Cubic InCo4NiSe8 from first principles

InCo4NiSe8 was derived from InCr4NiSe8 (F-43m; itself a constructed crystal) by replacing Cr by Co.

Method
Our DFT code relaxed the cell in PBEsol, with our DFT code's soft PAW datasets, plane waves to 420 eV, Gaussian smearing of 0.1 eV. A copy was also relaxed with the machine-learned potential PET-OMat-S and r2SCAN (our DFT code).

Computing times, on virtual CPUs of a shared AMD EPYC server
Method | k-points | One run
PBEsol (our DFT code) | 5×5×5 | 48 s on 1 CPU
r2SCAN (our DFT code) | 5×5×5 | 36 s on 1 CPU
PET-OMat-S | n/a | under 1 s on 1 CPU
PBEsol+DMFT (w2dynamics) | 6×6×6 | not given
One run is the wall time to compute the 14-atom cell from scratch, at fixed geometry with those k-points, plus any analysis of its bands, orbitals and charges, which differs between methods. DMFT's k-points and times are for primitive cells, which can have fewer atoms, and one run covers its bands and all the iterations of its loop.

The properties listed below are for a state with no moment on Co or Ni. The density of states is a broadened average over interpolated bands, and can be 20% or more from the value at the Fermi level itself.

Structure
The crystal is cubic (F-43m). Its primitive cell in extended XYZ format, in Å:
14
Lattice="5.0178 -3.5481 -3.5481 0 0 -7.0962 5.0178 3.5481 -3.5481" pbc="T T T"
Co 3.737 0 -8.907
Co 6.298 1.811 -7.096
Co 3.737 0 -5.285
Co 6.298 -1.811 -7.096
Ni 0 0 0
Se 6.071 0 -5.606
Se 3.964 -1.49 -7.096
Se 6.071 0 -8.586
Se 3.964 1.49 -7.096
Se 1.365 0 -5.166
Se 3.653 1.618 -3.548
Se 1.365 0 -1.93
Se 3.653 -1.618 -3.548
In 7.527 0 -10.644

Properties
Method | Formation energy (eV/atom) | Volume per atom (Å³) | Bulk modulus (GPa) | Density of states within 0.4 eV of E_F (states/eV per atom)
PBEsol | −0.330 | 18.05 | 103 | 0.56
PET-OMat-S | −0.298 | 19.09 | n/a | n/a
r2SCAN | −0.360 | 18.63 | 97 | 0.49

It has no band gap in PBEsol, and the states at the Fermi level are mainly Co d and Se p. VdW-DF2 in the program VASP disagrees on the volume per atom, giving 21.15 Å³. The hybrid HSE06 in our DFT code has no result, as its electronic state failed the program's own checks. Dynamical mean-field theory (PBEsol+DMFT in w2dynamics; U = 7.3 eV and J = 0.88 eV on Co d; U = 8.5 eV and J = 0.93 eV on Ni d; a static U of 3 eV on Se p) describes the paramagnet at 600 K. Such results depend on U and J, and some true Mott insulators stay metals. The paramagnet is a Fermi liquid. It has a mass enhancement of 1.4 and no large unscreened d moment.

Stability
At 0 K, PBEsol finds no imaginary vibration at the zone centre, though PET-OMat-S finds it unstable, with imaginary vibration at the zone centre (down to 37i cm⁻¹).